Relaxed structures from a DFT study of Fe on Mo's site in free-standing monolayer 2H-MoS2

They can include metastable forms and reference structures, such as a clean host or a free molecule. Learned potentials proposed many of the starting structures, and made any amorphous part.

A slab (FeMo35S72), relaxed in HSE06:
108
Lattice="18.902 0 0 -9.451 16.3696 0 0 0 19" pbc="T T F"
S 3.216 1.856 7.936
S 1.591 4.532 7.938
S 3.151 7.274 7.95
S -4.73 15.481 7.94
S 6.333 1.826 7.952
S 9.466 1.82 7.952
S 12.609 1.813 7.951
S 15.77 1.798 7.951
S -1.547 4.499 7.953
S 14.19 4.533 7.953
S 4.748 4.572 7.952
S 7.894 4.557 7.952
S 11.04 4.55 7.952
S -3.146 7.259 7.954
S 0.001 7.256 7.956
S 6.31 7.288 7.952
S 9.461 7.286 7.952
S 12.607 7.279 7.951
S -4.738 10.016 7.955
S -1.586 9.998 7.952
S 1.564 9.994 7.953
S 4.715 9.997 7.953
S 7.875 10.014 7.952
S 11.021 10.023 7.955
S -3.168 12.742 7.957
S -0.014 12.727 7.953
S 3.128 12.719 7.951
S 6.269 12.714 7.951
S -6.328 12.78 7.955
S 9.442 12.758 7.952
S 4.694 15.441 7.951
S 7.832 15.434 7.979
S -1.576 15.461 7.951
S 1.564 15.454 7.953
S 0.052 1.632 8.069
S -8.011 15.597 8.07
Mo 6.307 0.002 9.5
Mo 9.45 -0.001 9.501
Mo 3.202 0.087 9.501
Mo -1.549 2.682 9.499
Mo 1.677 2.729 9.499
Mo 7.9 2.737 9.499
Mo 11.041 2.729 9.5
Mo 14.189 2.711 9.499
Mo 4.769 2.753 9.499
Mo -3.131 5.429 9.498
Mo 0.014 5.425 9.498
Mo 3.155 5.461 9.499
Mo 6.321 5.473 9.499
Mo 9.467 5.466 9.499
Mo 12.615 5.457 9.498
Mo -4.725 8.185 9.498
Mo -1.577 8.174 9.498
Mo 1.574 8.175 9.499
Mo 4.724 8.184 9.5
Mo 7.884 8.197 9.5
Mo 11.033 8.196 9.499
Mo -6.315 10.943 9.499
Mo -3.16 10.917 9.499
Mo -0.012 10.906 9.5
Mo 3.137 10.904 9.502
Mo 6.29 10.904 9.502
Mo 9.442 10.932 9.501
Mo -1.584 13.645 9.5
Mo 1.561 13.634 9.502
Mo 4.697 13.625 9.503
Mo 7.831 13.636 9.503
Mo -7.902 13.687 9.501
Mo -4.745 13.669 9.5
Fe 9.225 16.239 9.502
Mo 6.274 16.334 9.502
Mo 3.137 16.365 9.501
S 0.052 1.635 10.933
S -8.01 15.598 10.934
S 6.333 1.826 11.047
S 9.466 1.821 11.048
S 12.609 1.815 11.049
S 15.771 1.8 11.05
S -1.548 4.501 11.044
S 14.191 4.535 11.044
S 4.748 4.572 11.046
S 7.894 4.558 11.047
S 11.041 4.551 11.046
S -3.146 7.259 11.041
S -0.001 7.255 11.041
S 3.15 7.273 11.049
S 6.31 7.287 11.048
S 9.462 7.286 11.047
S 12.608 7.279 11.046
S -4.738 10.015 11.042
S -1.587 9.996 11.045
S 1.562 9.993 11.048
S 11.023 10.022 11.045
S -3.168 12.741 11.042
S -0.015 12.726 11.048
S -6.327 12.779 11.046
S 7.832 15.435 11.025
S -1.577 15.461 11.05
S 3.216 1.858 11.064
S 1.591 4.533 11.059
S 4.714 9.996 11.05
S 7.876 10.012 11.051
S 3.127 12.718 11.053
S 6.269 12.713 11.054
S 9.443 12.758 11.051
S 4.694 15.442 11.053
S -4.73 15.481 11.061
S 1.564 15.454 11.05

A slab (FeMo35S72, net moment 4 μB), relaxed in HSE06:
108
Lattice="18.902 0 0 -9.451 16.3696 0 0 0 19" pbc="T T F"
S -1.577 4.584 7.935
S 1.575 4.571 7.943
S -6.29 12.72 7.946
S 9.447 12.718 7.947
S -4.704 15.446 7.944
S 4.706 15.447 7.945
S -0.002 1.808 8.006
S 3.146 1.816 7.959
S 6.303 1.819 7.951
S 9.451 1.819 7.952
S 12.598 1.819 7.951
S 15.751 1.812 7.963
S 4.727 4.547 7.953
S 7.876 4.547 7.953
S 11.026 4.547 7.953
S 14.175 4.551 7.953
S -3.153 7.286 7.951
S 0.002 7.288 7.953
S 3.153 7.281 7.952
S 6.301 7.275 7.952
S 9.451 7.273 7.952
S 12.601 7.275 7.952
S -4.722 10.001 7.95
S -1.573 10.006 7.951
S 1.576 10.006 7.951
S 4.725 10.003 7.951
S 7.874 9.998 7.953
S 11.03 9.997 7.953
S -3.143 12.726 7.951
S 0.002 12.73 7.951
S 3.147 12.727 7.952
S 6.302 12.728 7.954
S -7.863 15.453 7.977
S -1.57 15.458 7.952
S 1.572 15.458 7.952
S 7.875 15.467 7.976
Fe 0.207 0.038 9.499
Mo 6.307 -0.001 9.5
Mo 9.451 0 9.5
Mo 4.729 2.727 9.5
Mo 7.876 2.727 9.5
Mo 11.024 2.728 9.5
Mo 14.17 2.731 9.5
Mo -1.606 2.803 9.5
Mo 1.577 2.777 9.5
Mo -3.152 5.471 9.5
Mo 0.001 5.471 9.5
Mo 3.152 5.463 9.5
Mo 6.3 5.456 9.501
Mo 9.451 5.456 9.5
Mo 12.601 5.458 9.5
Mo -4.726 8.187 9.5
Mo -1.576 8.191 9.5
Mo 1.578 8.191 9.501
Mo 4.727 8.186 9.501
Mo 7.876 8.181 9.5
Mo 11.027 8.181 9.5
Mo -6.293 10.906 9.5
Mo -3.147 10.91 9.5
Mo 0.001 10.914 9.501
Mo 3.15 10.911 9.501
Mo 6.296 10.909 9.5
Mo 9.453 10.905 9.5
Mo -4.715 13.634 9.5
Mo -1.571 13.639 9.5
Mo 1.573 13.638 9.5
Mo 4.719 13.637 9.5
Mo 7.888 13.618 9.499
Mo 11.028 13.593 9.499
Mo -6.261 16.341 9.5
Mo 6.262 16.345 9.499
Mo 3.143 16.368 9.5
S -0.002 1.809 10.994
S 3.146 1.815 11.04
S 6.303 1.819 11.049
S 9.451 1.819 11.048
S 12.598 1.819 11.048
S 15.751 1.812 11.036
S 4.727 4.547 11.048
S 7.876 4.547 11.048
S 11.026 4.547 11.048
S 14.175 4.551 11.047
S -3.153 7.285 11.05
S 0.001 7.288 11.048
S 3.153 7.281 11.049
S 6.301 7.274 11.049
S 9.451 7.273 11.049
S 12.601 7.275 11.049
S -1.573 10.006 11.05
S 1.576 10.006 11.05
S 4.725 10.003 11.05
S 7.874 9.999 11.047
S 11.03 9.998 11.047
S -3.143 12.726 11.049
S 0.001 12.731 11.05
S 3.148 12.727 11.049
S 6.303 12.729 11.046
S -7.863 15.453 11.022
S -1.571 15.458 11.048
S 1.572 15.458 11.048
S 7.876 15.467 11.022
S -1.578 4.584 11.065
S 1.574 4.57 11.057
S -4.722 10.002 11.05
S -6.29 12.72 11.053
S 9.447 12.719 11.052
S -4.704 15.445 11.055
S 4.707 15.447 11.054

A slab (FeMo35S72), relaxed in HSE06:
108
Lattice="18.902 0 0 -9.451 16.3696 0 0 0 19" pbc="T T F"
S -1.57 4.565 7.947
S 1.577 4.58 7.94
S -4.729 10.005 7.95
S 4.723 10.002 7.95
S -6.319 12.738 7.944
S 6.301 12.722 7.944
S 9.445 12.691 7.94
S 4.732 15.448 7.948
S -4.738 15.454 7.941
S 0.012 1.812 8.008
S 3.15 1.826 7.953
S 6.303 1.817 7.951
S 9.455 1.816 7.952
S 12.61 1.814 7.955
S 15.768 1.81 7.958
S 7.878 4.543 7.953
S 11.031 4.54 7.953
S 14.183 4.542 7.954
S 4.728 4.551 7.952
S -3.151 7.279 7.952
S -0.001 7.289 7.952
S 3.152 7.285 7.951
S 6.3 7.271 7.951
S 9.453 7.266 7.952
S 12.605 7.268 7.952
S -1.579 10.009 7.95
S 1.573 10.009 7.951
S 7.869 9.987 7.953
S 11.031 9.988 7.952
S -3.16 12.734 7.953
S -0.003 12.735 7.95
S 3.151 12.731 7.954
S -7.992 15.523 8.043
S -1.58 15.461 7.952
S 1.578 15.459 7.953
S 7.946 15.48 8.02
Mo 3.168 0.003 9.498
Mo 9.451 -0.001 9.499
Fe 18.823 0.074 9.5
Mo 4.73 2.732 9.499
Mo 7.879 2.724 9.499
Mo 11.032 2.722 9.501
Mo 14.186 2.723 9.502
Mo -1.571 2.765 9.502
Mo 1.606 2.789 9.5
Mo 9.454 5.449 9.5
Mo -3.147 5.461 9.501
Mo 0.002 5.473 9.501
Mo 3.153 5.469 9.5
Mo 6.302 5.454 9.499
Mo 12.607 5.45 9.501
Mo -4.727 8.186 9.499
Mo -1.578 8.193 9.5
Mo 1.575 8.193 9.5
Mo 4.726 8.186 9.5
Mo 7.875 8.173 9.499
Mo 11.03 8.173 9.499
Mo -6.301 10.914 9.497
Mo -3.156 10.914 9.497
Mo -0.003 10.918 9.498
Mo 3.15 10.912 9.5
Mo 6.293 10.907 9.5
Mo 9.45 10.888 9.499
Mo -4.742 13.646 9.497
Mo -1.58 13.643 9.497
Mo 1.573 13.641 9.499
Mo 4.731 13.637 9.501
Mo 7.894 13.573 9.5
Mo 10.986 13.592 9.498
Mo 6.293 16.347 9.502
Mo -3.16 16.367 9.498
Mo 3.158 16.364 9.501
S 0.013 1.81 10.993
S 3.151 1.824 11.044
S 6.302 1.816 11.046
S 9.454 1.815 11.048
S 12.609 1.814 11.048
S 15.769 1.81 11.046
S 7.878 4.542 11.047
S 11.031 4.541 11.048
S 14.182 4.543 11.049
S 4.728 4.551 11.047
S -3.152 7.281 11.048
S -0.001 7.291 11.048
S 3.152 7.285 11.049
S 6.3 7.271 11.048
S 9.453 7.267 11.047
S 12.605 7.269 11.048
S -4.729 10.007 11.047
S -1.58 10.011 11.047
S 1.572 10.01 11.048
S 4.723 10.002 11.05
S 7.87 9.988 11.046
S 11.033 9.989 11.045
S -3.161 12.735 11.042
S -0.005 12.735 11.047
S 3.15 12.73 11.046
S -7.99 15.522 10.954
S -1.581 15.46 11.044
S 1.577 15.458 11.046
S 7.947 15.48 10.981
S -1.569 4.566 11.056
S 1.578 4.58 11.06
S -6.318 12.738 11.051
S 6.301 12.722 11.056
S 9.447 12.691 11.058
S 4.731 15.447 11.055
S -4.738 15.453 11.054

A slab (FeMo35S72, charge -1, net moment 3 μB), relaxed in r2SCAN+rVV10:
108
Lattice="19.0338 0 0 -9.5169 16.4837 0 0 0 19" pbc="T T F"
S 3.177 1.837 7.946
S 6.347 1.83 7.949
S 9.516 1.831 7.945
S 12.685 1.83 7.942
S 15.859 1.837 7.939
S -1.581 4.571 7.943
S 1.584 4.57 7.947
S 7.929 4.58 7.948
S 11.103 4.581 7.945
S 14.277 4.582 7.944
S -3.168 7.326 7.944
S 0.001 7.323 7.948
S 3.169 7.324 7.948
S 6.343 7.328 7.949
S 9.516 7.33 7.948
S 12.69 7.33 7.945
S -4.755 10.074 7.946
S -1.584 10.071 7.944
S 1.584 10.07 7.945
S 4.755 10.071 7.946
S 7.931 10.08 7.947
S 11.103 10.081 7.947
S -6.329 12.822 7.941
S -3.166 12.818 7.946
S -0.001 12.817 7.943
S 3.165 12.817 7.942
S 6.33 12.82 7.937
S -4.747 15.564 7.939
S -1.584 15.565 7.944
S 1.581 15.565 7.94
S 4.747 15.563 7.932
S 0.002 1.773 7.98
S 4.757 4.581 7.951
S 9.518 12.84 7.954
S -7.946 15.584 7.99
S 7.949 15.583 7.985
Mo 3.215 0.018 9.504
Mo 15.82 0.018 9.496
Mo 1.604 2.744 9.503
Mo 4.763 2.749 9.505
Mo 7.933 2.747 9.503
Mo 11.102 2.747 9.498
Mo 14.271 2.749 9.496
Mo 17.431 2.744 9.498
Mo -3.166 5.497 9.499
Mo 0 5.49 9.502
Mo 3.167 5.497 9.505
Mo 6.345 5.498 9.504
Mo 9.517 5.497 9.501
Mo 12.69 5.498 9.499
Mo -4.755 8.242 9.5
Mo -1.585 8.242 9.501
Mo 1.585 8.242 9.503
Mo 4.755 8.242 9.503
Mo 7.93 8.247 9.502
Mo 11.104 8.247 9.501
Mo -6.341 10.992 9.502
Mo -3.168 10.988 9.501
Mo 0 10.987 9.5
Mo 3.167 10.988 9.5
Mo 6.34 10.991 9.5
Mo 9.517 10.997 9.501
Mo -7.893 13.737 9.502
Mo -4.748 13.734 9.503
Mo -1.582 13.735 9.501
Mo 1.582 13.735 9.498
Mo 4.748 13.734 9.497
Mo 7.893 13.737 9.499
Fe 9.516 16.251 9.501
Mo -3.165 16.477 9.503
Mo 0 16.481 9.499
Mo 3.166 16.477 9.496
S -0.002 1.769 11.018
S 9.516 12.84 11.048
S -7.947 15.582 11.016
S 7.946 15.583 11.012
S 3.175 1.837 11.062
S 6.35 1.829 11.058
S 9.519 1.83 11.055
S 12.687 1.829 11.051
S 15.858 1.836 11.054
S -1.584 4.569 11.056
S 1.582 4.57 11.06
S 4.758 4.582 11.059
S 7.932 4.58 11.057
S 11.105 4.579 11.054
S 14.277 4.58 11.052
S -3.169 7.324 11.056
S -0.001 7.323 11.056
S 3.169 7.326 11.06
S 6.344 7.33 11.058
S 9.518 7.33 11.056
S 12.691 7.328 11.055
S -4.755 10.073 11.056
S -1.584 10.071 11.057
S 1.584 10.072 11.057
S 4.755 10.074 11.056
S 7.931 10.081 11.056
S 11.103 10.08 11.056
S -6.329 12.821 11.064
S -3.164 12.818 11.058
S 0.001 12.818 11.056
S 3.165 12.819 11.054
S 6.328 12.822 11.06
S -4.746 15.563 11.068
S -1.58 15.565 11.058
S 1.584 15.565 11.055
S 4.747 15.564 11.06

A slab (FeMo35S72, charge -1, net moment 3 μB), relaxed in r2SCAN+rVV10:
108
Lattice="19.0338 0 0 -9.5169 16.4837 0 0 0 19" pbc="T T F"
S 3.185 1.838 7.944
S 6.352 1.832 7.948
S 9.521 1.831 7.947
S 12.696 1.829 7.947
S -1.58 4.589 7.946
S 1.593 4.583 7.946
S 4.763 4.584 7.948
S 7.935 4.581 7.947
S 11.108 4.578 7.948
S 14.282 4.572 7.947
S -3.171 7.326 7.947
S 0.001 7.329 7.946
S 3.17 7.327 7.944
S 6.346 7.329 7.947
S 9.519 7.33 7.948
S 12.691 7.326 7.947
S -4.757 10.073 7.947
S -1.588 10.072 7.945
S 1.579 10.069 7.945
S 4.748 10.065 7.945
S 7.932 10.079 7.947
S 11.101 10.082 7.947
S -6.332 12.82 7.946
S -3.169 12.819 7.945
S -0.006 12.816 7.945
S 3.153 12.809 7.942
S 6.313 12.798 7.944
S 7.852 15.521 7.928
S -4.751 15.571 7.946
S -1.586 15.565 7.944
S 1.575 15.562 7.945
S 4.725 15.551 7.944
S 0.006 1.83 7.963
S 15.887 1.814 7.957
S 9.514 12.85 7.958
S -7.929 15.572 7.963
Mo 3.197 0.024 9.504
Mo 7.937 2.748 9.502
Mo 11.109 2.745 9.502
Mo 14.286 2.74 9.502
Mo -1.551 2.767 9.502
Mo 1.619 2.756 9.504
Mo 4.768 2.752 9.503
Mo -3.17 5.496 9.502
Mo 0.004 5.502 9.502
Mo 3.174 5.503 9.502
Mo 6.349 5.498 9.502
Mo 9.521 5.496 9.502
Mo 12.695 5.493 9.502
Mo -4.757 8.242 9.502
Mo -1.585 8.243 9.502
Mo 1.585 8.242 9.502
Mo 4.754 8.24 9.502
Mo 7.932 8.247 9.502
Mo 11.105 8.247 9.502
Mo -6.341 10.989 9.502
Mo -3.17 10.988 9.502
Mo -0.005 10.986 9.502
Mo 3.161 10.982 9.502
Mo 6.331 10.976 9.502
Mo 9.516 11.001 9.502
Mo -4.749 13.735 9.503
Mo -1.586 13.734 9.502
Mo 1.575 13.73 9.502
Mo 4.73 13.719 9.502
Mo 7.879 13.726 9.502
Mo -7.895 13.755 9.502
Mo 6.311 16.444 9.501
Fe 9.434 16.437 9.5
Mo -3.163 16.48 9.502
Mo -0.003 16.48 9.502
Mo 3.156 16.478 9.502
S 0.006 1.833 11.045
S 15.887 1.813 11.046
S 9.514 12.85 11.046
S -7.926 15.571 11.045
S 3.185 1.838 11.063
S 6.352 1.832 11.057
S 9.521 1.831 11.057
S 12.696 1.829 11.057
S -1.58 4.589 11.059
S 1.593 4.584 11.06
S 4.763 4.584 11.057
S 7.935 4.581 11.057
S 11.108 4.578 11.056
S 14.282 4.571 11.057
S -3.171 7.326 11.058
S 0 7.329 11.059
S 3.17 7.327 11.06
S 6.347 7.329 11.057
S 9.519 7.33 11.057
S 12.691 7.326 11.057
S -4.757 10.073 11.058
S -1.588 10.072 11.059
S 1.579 10.07 11.059
S 4.748 10.066 11.059
S 7.932 10.08 11.057
S 11.101 10.082 11.057
S -6.332 12.82 11.059
S -3.169 12.819 11.059
S -0.006 12.816 11.059
S 3.153 12.809 11.061
S 6.313 12.799 11.059
S 7.855 15.523 11.072
S -4.75 15.57 11.06
S -1.585 15.565 11.06
S 1.575 15.562 11.059
S 4.725 15.551 11.059

A slab (FeMo35S72, charge -1, net moment 1 μB), relaxed in r2SCAN+rVV10:
108
Lattice="19.0338 0 0 -9.5169 16.4837 0 0 0 19" pbc="T T F"
S 3.172 1.841 7.939
S 6.343 1.825 7.945
S 9.521 1.826 7.943
S 12.702 1.823 7.947
S 15.882 1.822 7.947
S -1.579 4.598 7.94
S 1.588 4.603 7.936
S 4.757 4.582 7.943
S 7.932 4.572 7.944
S 11.11 4.57 7.944
S 14.286 4.574 7.944
S -3.17 7.334 7.943
S 0 7.343 7.942
S 3.171 7.336 7.941
S 6.342 7.321 7.943
S 9.519 7.317 7.944
S 12.696 7.319 7.943
S -4.759 10.077 7.942
S -1.589 10.083 7.942
S 1.584 10.082 7.942
S 4.754 10.073 7.941
S 7.921 10.058 7.946
S 11.113 10.059 7.945
S -6.358 12.828 7.931
S -3.184 12.827 7.948
S -0.003 12.826 7.943
S 3.175 12.822 7.947
S 6.343 12.813 7.929
S 9.515 12.776 7.933
S -4.789 15.568 7.935
S -1.594 15.568 7.944
S 1.592 15.566 7.945
S 4.779 15.558 7.938
S 0.007 1.843 7.976
S 8.046 15.602 8.048
S -8.103 15.644 8.069
Mo 3.173 0.023 9.498
Fe -0.067 0.199 9.5
Mo 7.933 2.74 9.498
Mo 11.111 2.739 9.499
Mo 14.29 2.742 9.499
Mo -1.577 2.779 9.499
Mo 1.619 2.787 9.498
Mo 4.759 2.75 9.497
Mo -3.167 5.503 9.498
Mo 0.003 5.515 9.498
Mo 3.171 5.509 9.498
Mo 6.344 5.491 9.498
Mo 9.521 5.486 9.498
Mo 12.698 5.487 9.498
Mo -4.756 8.245 9.498
Mo 4.756 8.244 9.498
Mo 7.928 8.23 9.498
Mo 11.109 8.229 9.498
Mo -1.586 8.253 9.498
Mo 1.586 8.253 9.498
Mo -6.338 10.995 9.498
Mo -3.176 10.993 9.498
Mo -0.002 10.996 9.498
Mo 3.171 10.989 9.499
Mo 6.332 10.988 9.499
Mo 9.518 10.961 9.499
Mo 7.945 13.645 9.501
Mo -4.78 13.743 9.498
Mo -1.59 13.739 9.498
Mo 1.585 13.737 9.499
Mo 4.77 13.733 9.5
Mo 11.072 13.669 9.499
Mo -3.188 16.475 9.498
Mo 0 16.48 9.499
Mo 3.186 16.474 9.5
Mo 6.346 16.469 9.5
S -8.101 15.645 10.928
S 0.007 1.843 11.02
S -3.184 12.828 11.049
S 8.047 15.602 10.952
S 3.172 1.841 11.057
S 6.343 1.825 11.05
S 9.52 1.826 11.053
S 12.702 1.824 11.052
S 15.883 1.823 11.052
S -1.579 4.598 11.057
S 1.588 4.603 11.06
S 4.757 4.582 11.052
S 7.931 4.572 11.052
S 11.11 4.571 11.052
S 14.285 4.574 11.053
S -3.17 7.334 11.054
S 0 7.343 11.055
S 3.171 7.336 11.055
S 6.342 7.321 11.053
S 9.519 7.317 11.052
S 12.696 7.319 11.053
S -4.759 10.077 11.055
S -1.589 10.083 11.054
S 1.584 10.081 11.055
S 4.754 10.072 11.057
S 7.921 10.057 11.052
S 11.113 10.058 11.052
S -6.358 12.828 11.066
S -0.003 12.825 11.054
S 3.175 12.822 11.052
S 6.343 12.812 11.071
S 9.516 12.776 11.066
S -4.789 15.569 11.06
S -1.595 15.568 11.052
S 1.591 15.566 11.053
S 4.778 15.558 11.062

A slab (FeMo35S72, charge -1, net moment 5 μB), relaxed in r2SCAN+rVV10:
108
Lattice="19.0338 0 0 -9.5169 16.4837 0 0 0 19" pbc="T T F"
S 3.194 1.843 7.942
S 6.357 1.832 7.944
S 9.524 1.83 7.944
S 12.695 1.826 7.945
S -1.576 4.607 7.927
S 1.593 4.592 7.934
S 4.765 4.588 7.946
S 7.938 4.581 7.944
S 11.111 4.577 7.946
S 14.284 4.574 7.946
S -3.172 7.332 7.944
S 0.002 7.334 7.944
S 3.172 7.331 7.941
S 6.347 7.329 7.944
S 9.521 7.328 7.944
S 12.693 7.326 7.944
S -4.758 10.076 7.942
S -1.588 10.074 7.941
S 1.58 10.072 7.942
S 4.75 10.069 7.941
S 7.927 10.073 7.946
S 11.105 10.075 7.945
S -6.342 12.824 7.94
S -3.172 12.819 7.944
S -0.006 12.816 7.942
S 3.157 12.808 7.942
S 6.328 12.806 7.942
S 9.51 12.82 7.944
S 4.723 15.542 7.934
S -4.747 15.566 7.936
S -1.584 15.565 7.942
S 1.576 15.56 7.943
S 0.011 1.791 8.008
S 15.884 1.811 7.964
S -7.938 15.585 7.969
S 7.909 15.556 7.977
Fe 0.207 0.021 9.501
Mo 3.22 0.02 9.5
Mo 7.941 2.748 9.499
Mo 11.11 2.743 9.5
Mo 14.282 2.74 9.5
Mo -1.588 2.82 9.501
Mo 1.631 2.784 9.5
Mo 4.774 2.755 9.499
Mo -3.165 5.502 9.5
Mo 0.006 5.504 9.5
Mo 3.173 5.507 9.499
Mo 6.351 5.5 9.499
Mo 9.524 5.495 9.499
Mo 12.698 5.494 9.499
Mo -4.757 8.245 9.499
Mo -1.586 8.247 9.499
Mo 1.587 8.246 9.499
Mo 4.756 8.242 9.499
Mo 7.933 8.243 9.499
Mo 11.108 8.242 9.499
Mo -6.339 10.993 9.499
Mo -3.172 10.988 9.499
Mo -0.005 10.987 9.499
Mo 3.163 10.982 9.5
Mo 6.329 10.979 9.5
Mo 9.516 10.988 9.5
Mo -4.754 13.738 9.499
Mo -1.586 13.734 9.499
Mo 1.576 13.728 9.5
Mo 4.737 13.721 9.501
Mo 7.914 13.701 9.501
Mo 11.102 13.707 9.5
Mo 6.286 16.431 9.501
Mo -3.164 16.479 9.499
Mo -0.002 16.48 9.499
Mo 3.158 16.474 9.5
S 0.011 1.792 10.994
S 15.883 1.812 11.037
S -7.936 15.585 11.031
S 7.909 15.556 11.025
S 3.194 1.843 11.057
S 6.357 1.832 11.053
S 9.523 1.83 11.055
S 12.695 1.826 11.055
S -1.576 4.609 11.073
S 1.593 4.592 11.065
S 4.765 4.588 11.053
S 7.938 4.581 11.054
S 11.111 4.578 11.053
S 14.284 4.575 11.053
S -3.172 7.332 11.055
S 0.002 7.335 11.054
S 3.172 7.331 11.057
S 6.347 7.329 11.054
S 9.521 7.327 11.054
S 12.693 7.326 11.054
S -4.758 10.076 11.055
S -1.589 10.074 11.057
S 1.58 10.072 11.057
S 4.75 10.068 11.058
S 7.928 10.073 11.054
S 11.106 10.075 11.053
S -6.341 12.824 11.058
S -3.172 12.819 11.054
S -0.007 12.816 11.057
S 3.156 12.808 11.058
S 6.327 12.805 11.059
S 9.511 12.82 11.057
S 4.723 15.542 11.068
S -4.746 15.566 11.062
S -1.585 15.565 11.056
S 1.575 15.56 11.056

A slab (FeMo35S72, charge -1, net moment 3 μB), relaxed in HSE06:
108
Lattice="18.902 0 0 -9.451 16.3696 0 0 0 19" pbc="T T F"
S -6.277 12.725 7.944
S 6.277 12.725 7.944
S -4.712 15.455 7.944
S 4.712 15.455 7.945
S 0 1.79 7.976
S 3.154 1.827 7.952
S 6.305 1.816 7.954
S 9.451 1.817 7.953
S 12.598 1.816 7.954
S 15.749 1.827 7.952
S -1.574 4.545 7.952
S 1.574 4.545 7.952
S 4.726 4.55 7.954
S 7.876 4.547 7.954
S 11.026 4.547 7.954
S 14.177 4.55 7.954
S -3.147 7.275 7.952
S 0 7.274 7.953
S 3.148 7.275 7.952
S 6.3 7.277 7.953
S 9.451 7.278 7.954
S 12.602 7.277 7.953
S -4.721 10.001 7.953
S -1.573 10.001 7.951
S 1.573 10.001 7.951
S 4.721 10.001 7.953
S 7.876 10.008 7.953
S 11.026 10.008 7.953
S -3.141 12.728 7.952
S 0 12.728 7.951
S 3.141 12.728 7.952
S 9.451 12.75 7.964
S -7.882 15.463 7.993
S -1.571 15.457 7.951
S 1.571 15.457 7.951
S 7.881 15.462 7.992
Mo 3.194 0.017 9.5
Mo 15.709 0.016 9.5
Mo 1.594 2.733 9.5
Mo 4.732 2.73 9.5
Mo 7.878 2.728 9.5
Mo 11.025 2.728 9.5
Mo 14.171 2.73 9.5
Mo 17.309 2.733 9.5
Mo -3.147 5.461 9.5
Mo 0 5.456 9.5
Mo 3.147 5.461 9.5
Mo 6.302 5.459 9.5
Mo 9.451 5.458 9.5
Mo 12.601 5.459 9.5
Mo -4.723 8.184 9.5
Mo -1.574 8.186 9.5
Mo 1.574 8.186 9.5
Mo 4.723 8.184 9.5
Mo 7.875 8.189 9.5
Mo 11.028 8.189 9.5
Mo -6.295 10.912 9.5
Mo -3.144 10.911 9.5
Mo 0 10.911 9.5
Mo 3.145 10.91 9.5
Mo 6.295 10.911 9.5
Mo 9.451 10.917 9.5
Mo -7.825 13.629 9.5
Mo -4.712 13.636 9.5
Mo -1.57 13.639 9.5
Mo 1.57 13.639 9.5
Mo 4.712 13.636 9.5
Mo 7.825 13.629 9.5
Fe 9.451 16.201 9.5
Mo -3.142 16.363 9.5
Mo 0 16.366 9.5
Mo 3.142 16.363 9.5
S 0.001 1.79 11.024
S 3.154 1.827 11.048
S 6.305 1.816 11.046
S 9.451 1.817 11.047
S 12.597 1.816 11.047
S 15.749 1.827 11.048
S -1.574 4.545 11.048
S 1.574 4.545 11.048
S 4.726 4.55 11.046
S 7.876 4.548 11.047
S 11.026 4.547 11.047
S 14.177 4.55 11.046
S -3.147 7.275 11.048
S 0 7.274 11.047
S 3.148 7.275 11.048
S 6.3 7.277 11.047
S 9.451 7.278 11.046
S 12.602 7.277 11.047
S -4.721 10.001 11.047
S -1.573 10.001 11.049
S 1.573 10.001 11.049
S 4.721 10.001 11.047
S 7.876 10.008 11.047
S 11.026 10.008 11.047
S -3.141 12.728 11.049
S 0 12.728 11.049
S 3.141 12.728 11.049
S 9.451 12.75 11.035
S -7.882 15.463 11.007
S -1.571 15.457 11.049
S 1.571 15.457 11.049
S 7.882 15.463 11.008
S -6.277 12.725 11.056
S 6.277 12.725 11.056
S -4.712 15.455 11.056
S 4.712 15.455 11.056
